Relaxed structures: P4mm PbTiO3(100) on Fd-3m Si(111)

5 cells of PbTiO3(100) on 6 of Si(111), with [010] along [10-1]; the film is strained by −1.4% and −3.4% in the plane and +2.1% along its normal. The learned potential PET-MAD placed the film on the substrate, for up to three pairs of terminations. DFT then relaxed up to 6 Å on each side of the interface, with the rest of the substrate held and the rest of the film rigid, and the same atoms of each slab alone.

The interface (6 H, 75 O, 25 Pb, 96 Si and 25 Ti atoms), relaxed in r2SCAN+rVV10:
227
Lattice="3.8403 0 0 0 19.9548 0 0 0 57.6" pbc="T T F"
H 0.012 0.006 6.595
H 1.932 3.332 6.595
H 0.012 6.657 6.595
H 1.932 9.983 6.595
H 0.012 13.309 6.595
H 1.932 16.635 6.595
Si 0.009 0.004 8.088
Si 1.929 3.33 8.088
Si 0.009 6.655 8.088
Si 1.929 9.981 8.088
Si 0.009 13.307 8.088
Si 1.929 16.633 8.088
Si 1.928 1.111 8.844
Si 0.008 4.437 8.844
Si 1.928 7.763 8.844
Si 0.008 11.088 8.844
Si 1.928 14.414 8.844
Si 0.008 17.74 8.844
Si 1.929 1.112 11.194
Si 0.009 4.438 11.194
Si 1.929 7.764 11.194
Si 0.009 11.09 11.194
Si 1.929 14.415 11.194
Si 0.009 17.741 11.194
Si 0.01 2.22 11.973
Si 1.93 5.546 11.973
Si 0.01 8.872 11.973
Si 1.93 12.198 11.973
Si 0.01 15.523 11.973
Si 1.93 18.849 11.973
Si 0 2.217 14.32
Si 1.92 5.543 14.32
Si 0 8.869 14.32
Si 1.92 12.195 14.32
Si 0 15.52 14.32
Si 1.92 18.846 14.32
Si 0 0 15.104
Si 1.92 3.326 15.104
Si 0 6.652 15.104
Si 1.92 9.977 15.104
Si 0 13.303 15.104
Si 1.92 16.629 15.104
Si 0 0 17.455
Si 1.92 3.326 17.455
Si 0 6.652 17.455
Si 1.92 9.977 17.455
Si 0 13.303 17.455
Si 1.92 16.629 17.455
Si 1.92 1.109 18.239
Si 0 4.434 18.239
Si 1.92 7.76 18.239
Si 0 11.086 18.239
Si 1.92 14.412 18.239
Si 0 17.738 18.239
Si 1.92 1.109 20.591
Si 0 4.434 20.591
Si 1.92 7.76 20.591
Si 0 11.086 20.591
Si 1.92 14.412 20.591
Si 0 17.738 20.591
Si 0 2.217 21.375
Si 1.92 5.543 21.375
Si 0 8.869 21.375
Si 1.92 12.195 21.375
Si 0 15.52 21.375
Si 1.92 18.846 21.375
Si 0 2.217 23.727
Si 1.92 5.543 23.727
Si 0 8.869 23.727
Si 1.92 12.195 23.727
Si 0 15.52 23.727
Si 1.92 18.846 23.727
Si 0 0 24.51
Si 1.92 3.326 24.51
Si 0 6.652 24.51
Si 1.92 9.977 24.51
Si 0 13.303 24.51
Si 1.92 16.629 24.51
Si 0.006 6.642 26.84
Si 1.96 9.983 26.847
Si 3.838 0.008 26.867
Si 1.917 3.336 26.914
Si 0.023 13.27 26.852
Si 1.923 16.631 26.885
Si 1.928 7.769 27.552
Si 1.943 14.384 27.586
Si 1.917 1.095 27.679
Si 3.836 4.476 27.719
Si 0.05 11.042 27.67
Si 3.84 17.76 27.696
Si 1.941 7.819 29.866
Si 1.987 14.367 29.893
Si 1.922 1.13 30.036
Si 0.14 11.03 30.045
Si 3.819 4.493 30.112
Si 3.824 17.667 30.086
Si 0.061 15.402 30.717
Si 0.003 2.247 30.778
Si 1.895 5.706 30.835
Si 0.024 8.752 30.826
Si 2.071 12.204 30.781
Si 1.89 18.842 30.881
O 3.806 8.313 32.441
O 1.869 6.238 32.488
O 1.851 18.796 32.608
Ti 3.544 11.31 32.838
Ti 3.772 6.517 33.21
O 1.754 10.749 33.208
O 3.767 0.709 33.341
Ti 3.673 2.752 33.274
O 3.785 4.653 33.349
Ti 3.637 15.074 33.253
O 1.848 2.707 33.421
O 3.728 12.966 33.4
O 1.815 14.899 33.422
O 3.738 16.901 33.417
Ti 3.762 18.866 33.374
O 3.766 6.808 34.949
Pb 1.767 9.253 34.997
Pb 1.707 13.025 35.096
O 3.708 10.67 35.215
O 3.795 18.783 35.194
Pb 1.784 0.991 35.26
O 3.797 2.629 35.335
Pb 1.778 4.707 35.287
O 3.805 14.814 35.337
Pb 1.718 16.735 35.306
O 3.759 4.725 37.1
O 1.828 6.628 37.13
Ti 3.724 10.925 37.142
O 1.838 2.713 37.243
Ti 3.736 2.895 37.242
Ti 3.74 6.931 37.211
O 3.74 8.677 37.194
O 1.81 10.62 37.185
O 3.746 12.722 37.194
Ti 3.711 14.898 37.237
O 3.762 16.748 37.227
O 1.837 18.686 37.221
O 3.763 0.738 37.277
O 1.829 14.716 37.268
Ti 3.731 18.88 37.255
Pb 1.826 1.089 39.198
O 3.749 2.671 39.196
Pb 1.826 5.08 39.198
O 3.749 6.662 39.196
Pb 1.826 9.071 39.198
O 3.749 10.653 39.196
Pb 1.826 13.062 39.198
O 3.749 14.643 39.196
Pb 1.826 17.052 39.198
O 3.749 18.634 39.196
O 3.749 0.713 41.187
O 1.829 2.643 41.184
Ti 3.748 2.938 41.186
O 3.749 4.704 41.187
O 1.829 6.634 41.184
Ti 3.748 6.929 41.186
O 3.749 8.695 41.187
O 1.829 10.625 41.184
Ti 3.748 10.92 41.186
O 3.749 12.686 41.187
O 1.829 14.616 41.184
Ti 3.748 14.911 41.186
O 3.749 16.677 41.187
O 1.829 18.607 41.184
Ti 3.748 18.902 41.186
Pb 1.826 1.089 43.177
O 3.749 2.671 43.176
Pb 1.826 5.08 43.177
O 3.749 6.662 43.176
Pb 1.826 9.071 43.177
O 3.749 10.653 43.176
Pb 1.826 13.062 43.177
O 3.749 14.643 43.176
Pb 1.826 17.052 43.177
O 3.749 18.634 43.176
O 3.749 0.713 45.166
O 1.829 2.643 45.163
Ti 3.748 2.938 45.165
O 3.749 4.704 45.166
O 1.829 6.634 45.163
Ti 3.748 6.929 45.165
O 3.749 8.695 45.166
O 1.829 10.625 45.163
Ti 3.748 10.92 45.165
O 3.749 12.686 45.166
O 1.829 14.616 45.163
Ti 3.748 14.911 45.165
O 3.749 16.677 45.166
O 1.829 18.607 45.163
Ti 3.748 18.902 45.165
Pb 1.833 1.081 47.115
O 3.746 2.67 47.133
Pb 1.833 5.072 47.115
O 3.746 6.661 47.133
Pb 1.833 9.063 47.115
O 3.746 10.652 47.133
Pb 1.833 13.054 47.115
O 3.746 14.643 47.133
Pb 1.833 17.045 47.115
O 3.746 18.634 47.133
O 1.827 2.625 49.146
O 1.827 6.616 49.146
O 1.827 10.607 49.146
O 1.827 14.598 49.146
O 1.827 18.589 49.146
O 3.742 0.735 49.151
Ti 3.751 2.941 49.169
O 3.742 4.726 49.151
Ti 3.751 6.932 49.169
O 3.742 8.716 49.151
Ti 3.751 10.923 49.169
O 3.742 12.707 49.151
Ti 3.751 14.914 49.169
O 3.742 16.698 49.151
Ti 3.751 18.905 49.169
Pb 1.837 1.24 51.049
O 3.745 2.651 51.048
Pb 1.837 5.231 51.049
O 3.745 6.642 51.048
Pb 1.837 9.222 51.049
O 3.745 10.633 51.048
Pb 1.837 13.213 51.049
O 3.745 14.624 51.048
Pb 1.837 17.204 51.049
O 3.745 18.615 51.048

The strained slab of P4mm PbTiO3(100) alone (75 O, 25 Pb and 25 Ti atoms), relaxed in r2SCAN+rVV10:
125
Lattice="3.8403 0 0 0 19.9548 0 0 0 32" pbc="T T F"
O 1.906 2.631 7.08
O 1.907 6.639 7.117
O 1.907 10.614 7.085
O 1.907 14.612 7.099
O 1.907 18.605 7.109
O 3.827 0.648 7.201
O 3.827 4.666 7.153
O 3.827 8.632 7.206
O 3.827 12.637 7.178
O 3.827 16.63 7.178
Ti 3.827 2.886 7.269
Ti 3.825 6.822 7.29
Ti 3.826 10.847 7.276
Ti 3.827 14.837 7.279
Ti 3.826 18.796 7.287
Pb 1.906 0.915 8.902
Pb 1.906 8.89 8.923
Pb 1.907 12.894 8.978
Pb 1.906 16.877 9.018
O 3.826 2.696 9.1
Pb 1.906 4.91 9.056
O 3.826 6.638 9.123
O 3.826 10.665 9.106
O 3.826 14.648 9.111
O 3.826 18.618 9.12
O 3.826 0.678 11.103
O 1.906 2.631 11.114
Ti 3.824 2.866 11.132
O 3.826 4.658 11.096
O 1.906 6.602 11.109
Ti 3.826 6.88 11.141
O 3.826 8.656 11.104
O 1.906 10.608 11.119
Ti 3.826 10.86 11.13
O 3.826 12.647 11.098
O 1.906 14.595 11.109
Ti 3.826 14.847 11.139
O 3.826 16.632 11.098
O 1.906 18.579 11.114
Ti 3.826 18.854 11.136
Pb 1.904 1.033 13.084
O 3.827 2.615 13.083
Pb 1.904 5.024 13.084
O 3.827 6.606 13.083
Pb 1.904 9.015 13.084
O 3.827 10.597 13.083
Pb 1.904 13.006 13.084
O 3.827 14.588 13.083
Pb 1.904 16.997 13.084
O 3.827 18.579 13.083
O 3.827 0.657 15.073
O 1.907 2.588 15.07
Ti 3.826 2.882 15.072
O 3.827 4.648 15.073
O 1.907 6.579 15.07
Ti 3.826 6.873 15.072
O 3.827 8.639 15.073
O 1.907 10.57 15.07
Ti 3.826 10.864 15.072
O 3.827 12.63 15.073
O 1.907 14.561 15.07
Ti 3.826 14.855 15.072
O 3.827 16.621 15.073
O 1.907 18.552 15.07
Ti 3.826 18.846 15.072
Pb 1.904 1.033 17.064
O 3.827 2.615 17.062
Pb 1.904 5.024 17.064
O 3.827 6.606 17.062
Pb 1.904 9.015 17.064
O 3.827 10.597 17.062
Pb 1.904 13.006 17.064
O 3.827 14.588 17.062
Pb 1.904 16.997 17.064
O 3.827 18.579 17.062
O 1.907 2.588 19.05
O 1.907 6.579 19.05
O 1.907 10.57 19.05
O 1.907 14.561 19.05
O 1.907 18.552 19.05
O 3.827 0.657 19.052
Ti 3.826 2.882 19.051
O 3.827 4.648 19.052
Ti 3.826 6.873 19.051
O 3.827 8.639 19.052
Ti 3.826 10.864 19.051
O 3.827 12.63 19.052
Ti 3.826 14.855 19.051
O 3.827 16.621 19.052
Ti 3.826 18.846 19.051
Pb 1.911 1.025 21.002
O 3.824 2.615 21.019
Pb 1.911 5.016 21.002
O 3.824 6.605 21.019
Pb 1.911 9.007 21.002
O 3.824 10.596 21.019
Pb 1.911 12.998 21.002
O 3.824 14.587 21.019
Pb 1.911 16.989 21.002
O 3.824 18.578 21.019
O 3.82 0.679 23.038
O 1.905 2.569 23.032
O 3.82 4.67 23.038
O 1.905 6.56 23.032
O 3.82 8.661 23.038
O 1.905 10.551 23.032
O 3.82 12.652 23.038
O 1.905 14.542 23.032
O 3.82 16.643 23.038
O 1.905 18.533 23.032
Ti 3.829 2.886 23.055
Ti 3.829 6.877 23.055
Ti 3.829 10.868 23.055
Ti 3.829 14.858 23.055
Ti 3.829 18.849 23.055
Pb 1.916 1.184 24.935
O 3.823 2.596 24.934
Pb 1.916 5.175 24.935
O 3.823 6.587 24.934
Pb 1.916 9.166 24.935
O 3.823 10.578 24.934
Pb 1.916 13.157 24.935
O 3.823 14.569 24.934
Pb 1.916 17.148 24.935
O 3.823 18.559 24.934

The interface (6 H, 75 O, 25 Pb, 96 Si and 25 Ti atoms), relaxed in r2SCAN+rVV10:
227
Lattice="3.8403 0 0 0 19.9548 0 0 0 60.48" pbc="T T F"
H 0.012 0.006 7.675
H 1.932 3.332 7.675
H 0.012 6.657 7.675
H 1.932 9.983 7.675
H 0.012 13.309 7.675
H 1.932 16.635 7.675
Si 0.009 0.004 9.169
Si 1.929 3.33 9.169
Si 0.009 6.655 9.169
Si 1.929 9.981 9.169
Si 0.009 13.307 9.169
Si 1.929 16.633 9.169
Si 1.928 1.111 9.925
Si 0.008 4.437 9.925
Si 1.928 7.763 9.925
Si 0.008 11.088 9.925
Si 1.928 14.414 9.925
Si 0.008 17.74 9.925
Si 1.929 1.112 12.274
Si 0.009 4.438 12.274
Si 1.929 7.764 12.274
Si 0.009 11.09 12.274
Si 1.929 14.415 12.274
Si 0.009 17.741 12.274
Si 0.01 2.22 13.053
Si 1.93 5.546 13.053
Si 0.01 8.872 13.053
Si 1.93 12.198 13.053
Si 0.01 15.523 13.053
Si 1.93 18.849 13.053
Si 0 2.217 15.4
Si 1.92 5.543 15.4
Si 0 8.869 15.4
Si 1.92 12.195 15.4
Si 0 15.52 15.4
Si 1.92 18.846 15.4
Si 0 0 16.184
Si 1.92 3.326 16.184
Si 0 6.652 16.184
Si 1.92 9.977 16.184
Si 0 13.303 16.184
Si 1.92 16.629 16.184
Si 0 0 18.536
Si 1.92 3.326 18.536
Si 0 6.652 18.536
Si 1.92 9.977 18.536
Si 0 13.303 18.536
Si 1.92 16.629 18.536
Si 1.92 1.109 19.32
Si 0 4.434 19.32
Si 1.92 7.76 19.32
Si 0 11.086 19.32
Si 1.92 14.412 19.32
Si 0 17.738 19.32
Si 1.92 1.109 21.671
Si 0 4.434 21.671
Si 1.92 7.76 21.671
Si 0 11.086 21.671
Si 1.92 14.412 21.671
Si 0 17.738 21.671
Si 0 2.217 22.455
Si 1.92 5.543 22.455
Si 0 8.869 22.455
Si 1.92 12.195 22.455
Si 0 15.52 22.455
Si 1.92 18.846 22.455
Si 0 2.217 24.807
Si 1.92 5.543 24.807
Si 0 8.869 24.807
Si 1.92 12.195 24.807
Si 0 15.52 24.807
Si 1.92 18.846 24.807
Si 0 0 25.591
Si 1.92 3.326 25.591
Si 0 6.652 25.591
Si 1.92 9.977 25.591
Si 0 13.303 25.591
Si 1.92 16.629 25.591
Si 0.006 -0.002 27.934
Si 3.837 13.307 27.934
Si 1.924 16.653 27.948
Si 1.927 3.336 27.977
Si 3.837 6.629 27.959
Si 1.91 9.962 27.955
Si 1.927 1.103 28.703
Si 1.915 7.745 28.731
Si 3.828 11.086 28.704
Si 1.918 14.425 28.677
Si 0.005 17.755 28.749
Si 0.008 4.432 28.809
Si 1.918 14.392 31.02
Si 1.933 1.041 31.055
Si 1.905 7.712 31.11
Si 3.767 11.072 31.069
Si 0.014 17.709 31.109
Si 0.018 4.396 31.201
Si 3.82 8.851 31.729
Si 0.013 2.118 31.833
Si 1.838 12.206 31.799
Si 0.003 15.464 31.777
Si 1.941 5.532 32.031
Si 1.939 18.802 31.957
O 1.952 18.927 33.6
O 1.962 5.642 33.677
Pb 3.113 12.439 34.287
Pb 0.05 0.568 34.393
Pb 0.093 16.112 34.516
Pb 0.059 4.43 34.733
O 1.97 2.253 34.825
O 2.047 14.618 34.842
Pb 0.05 8.656 34.92
O 2.09 10.322 34.868
O 0.076 6.254 36.375
Ti 1.982 2.408 36.593
O 1.994 4.379 36.629
O 2.017 8.19 36.566
Ti 1.973 10.602 36.726
O 2.028 12.399 36.718
Ti 1.967 14.564 36.736
O 0.073 18.354 36.658
O 1.993 0.373 36.819
O 0.096 10.224 36.814
O 0.066 2.397 36.887
Ti 1.989 6.378 36.907
O 0.083 14.399 36.886
O 1.997 16.411 36.883
Ti 1.98 18.487 36.954
Pb 0.064 0.696 38.713
Pb 0.065 4.314 38.728
O 1.994 6.311 38.704
Pb 0.055 12.695 38.73
Pb 0.057 16.488 38.703
O 1.992 2.4 38.816
Pb 0.07 8.716 38.764
O 2.012 10.255 38.761
O 2.008 14.298 38.801
O 1.994 18.338 38.764
O 1.996 0.329 40.755
O 0.075 2.26 40.753
Ti 1.994 2.555 40.754
O 1.996 4.32 40.755
O 0.075 6.251 40.753
Ti 1.994 6.546 40.754
O 1.996 8.311 40.755
O 0.075 10.242 40.753
Ti 1.994 10.537 40.754
O 1.996 12.302 40.755
O 0.075 14.233 40.753
Ti 1.994 14.527 40.754
O 1.996 16.293 40.755
O 0.075 18.224 40.753
Ti 1.994 18.518 40.754
Pb 0.073 0.705 42.746
O 1.995 2.287 42.744
Pb 0.073 4.696 42.746
O 1.995 6.278 42.744
Pb 0.073 8.687 42.746
O 1.995 10.269 42.744
Pb 0.073 12.678 42.746
O 1.995 14.26 42.744
Pb 0.073 16.669 42.746
O 1.995 18.251 42.744
O 1.996 0.329 44.734
O 0.075 2.26 44.732
Ti 1.994 2.555 44.733
O 1.996 4.32 44.734
O 0.075 6.251 44.732
Ti 1.994 6.546 44.733
O 1.996 8.311 44.734
O 0.075 10.242 44.732
Ti 1.994 10.537 44.733
O 1.996 12.302 44.734
O 0.075 14.233 44.732
Ti 1.994 14.527 44.733
O 1.996 16.293 44.734
O 0.075 18.224 44.732
Ti 1.994 18.518 44.733
Pb 0.073 0.705 46.725
O 1.995 2.287 46.723
Pb 0.073 4.696 46.725
O 1.995 6.278 46.723
Pb 0.073 8.687 46.725
O 1.995 10.269 46.723
Pb 0.073 12.678 46.725
O 1.995 14.26 46.723
Pb 0.073 16.669 46.725
O 1.995 18.251 46.723
O 1.996 0.341 48.699
O 0.077 2.285 48.688
Ti 1.989 2.551 48.669
O 1.996 4.332 48.699
O 0.077 6.276 48.688
Ti 1.989 6.542 48.669
O 1.996 8.323 48.699
O 0.077 10.267 48.688
Ti 1.989 10.533 48.669
O 1.996 12.314 48.699
O 0.077 14.258 48.688
Ti 1.989 14.524 48.669
O 1.996 16.305 48.699
O 0.077 18.249 48.688
Ti 1.989 18.515 48.669
O 1.997 2.34 50.685
O 1.997 6.331 50.685
O 1.997 10.321 50.685
O 1.997 14.312 50.685
O 1.997 18.303 50.685
Pb 0.068 0.611 50.812
Pb 0.068 4.602 50.812
Pb 0.068 8.593 50.812
Pb 0.068 12.584 50.812
Pb 0.068 16.575 50.812
Ti 1.991 2.539 52.521
Ti 1.991 6.53 52.521
Ti 1.991 10.521 52.521
Ti 1.991 14.512 52.521
Ti 1.991 18.503 52.521
O 1.998 0.339 52.623
O 1.998 4.33 52.623
O 1.998 8.32 52.623
O 1.998 12.311 52.623
O 1.998 16.302 52.623
O 0.079 2.32 52.713
O 0.079 6.311 52.713
O 0.079 10.302 52.713
O 0.079 14.293 52.713
O 0.079 18.284 52.713

The strained slab of P4mm PbTiO3(100) alone (75 O, 25 Pb and 25 Ti atoms), relaxed in r2SCAN+rVV10:
125
Lattice="3.8403 0 0 0 19.9548 0 0 0 32" pbc="T T F"
Pb 0.077 0.851 7.077
O 1.993 2.273 7.074
Pb 0.077 4.841 7.077
O 1.994 6.264 7.074
Pb 0.076 8.833 7.077
O 1.996 10.256 7.074
Pb 0.065 12.824 7.077
O 1.992 14.245 7.075
Pb 0.073 16.815 7.077
O 1.992 18.239 7.074
O 1.992 0.352 8.967
O 0.073 2.24 8.981
Ti 1.994 2.551 8.954
O 1.993 4.343 8.968
O 0.074 6.23 8.981
Ti 1.995 6.542 8.954
O 1.994 8.334 8.967
O 0.074 10.221 8.981
Ti 1.994 10.533 8.955
O 1.996 12.325 8.968
O 0.072 14.212 8.981
Ti 1.991 14.524 8.955
O 1.992 16.316 8.968
O 0.072 18.204 8.981
Ti 1.993 18.515 8.954
Pb 0.074 0.689 11.014
O 1.994 2.289 10.995
Pb 0.074 4.681 11.014
O 1.994 6.28 10.995
Pb 0.074 8.671 11.014
O 1.995 10.271 10.995
Pb 0.071 12.662 11.014
O 1.993 14.262 10.995
Pb 0.072 16.653 11.014
O 1.993 18.253 10.994
O 1.994 0.326 12.964
O 0.074 2.256 12.961
Ti 1.993 2.551 12.963
O 1.994 4.317 12.964
O 0.074 6.248 12.961
Ti 1.993 6.542 12.963
O 1.994 8.308 12.964
O 0.074 10.238 12.961
Ti 1.993 10.533 12.963
O 1.994 12.299 12.964
O 0.074 14.229 12.961
Ti 1.993 14.524 12.963
O 1.994 16.29 12.964
O 0.074 18.22 12.961
Ti 1.993 18.515 12.963
Pb 0.072 0.702 14.954
O 1.994 2.284 14.953
Pb 0.072 4.693 14.954
O 1.994 6.275 14.953
Pb 0.072 8.684 14.954
O 1.994 10.266 14.953
Pb 0.072 12.675 14.954
O 1.994 14.257 14.953
Pb 0.072 16.666 14.954
O 1.994 18.248 14.953
O 1.994 0.326 16.943
O 0.074 2.256 16.94
Ti 1.993 2.551 16.942
O 1.994 4.317 16.943
O 0.074 6.248 16.94
Ti 1.993 6.542 16.942
O 1.994 8.308 16.943
O 0.074 10.238 16.94
Ti 1.993 10.533 16.942
O 1.994 12.299 16.943
O 0.074 14.229 16.94
Ti 1.993 14.524 16.942
O 1.994 16.29 16.943
O 0.074 18.22 16.94
Ti 1.993 18.515 16.942
Pb 0.072 0.702 18.933
O 1.994 2.284 18.932
Pb 0.072 4.693 18.933
O 1.994 6.275 18.932
Pb 0.072 8.684 18.933
O 1.994 10.266 18.932
Pb 0.072 12.675 18.933
O 1.994 14.257 18.932
Pb 0.072 16.666 18.933
O 1.994 18.248 18.932
O 1.995 0.338 20.907
O 0.076 2.282 20.897
Ti 1.988 2.548 20.877
O 1.995 4.329 20.907
O 0.076 6.273 20.897
Ti 1.988 6.539 20.877
O 1.995 8.32 20.907
O 0.076 10.264 20.897
Ti 1.988 10.53 20.877
O 1.995 12.311 20.907
O 0.076 14.255 20.897
Ti 1.988 14.521 20.877
O 1.995 16.302 20.907
O 0.076 18.246 20.897
Ti 1.988 18.512 20.877
O 1.996 2.336 22.893
O 1.996 6.327 22.893
O 1.996 10.318 22.893
O 1.996 14.309 22.893
O 1.996 18.3 22.893
Pb 0.067 0.608 23.021
Pb 0.067 4.599 23.021
Pb 0.067 8.59 23.021
Pb 0.067 12.581 23.021
Pb 0.067 16.572 23.021
Ti 1.989 2.536 24.729
Ti 1.989 6.527 24.729
Ti 1.989 10.518 24.729
Ti 1.989 14.509 24.729
Ti 1.989 18.5 24.729
O 1.997 0.335 24.832
O 1.997 4.326 24.832
O 1.997 8.317 24.832
O 1.997 12.308 24.832
O 1.997 16.299 24.832
O 0.078 2.317 24.922
O 0.078 6.308 24.922
O 0.078 10.299 24.922
O 0.078 14.29 24.922
O 0.078 18.281 24.922
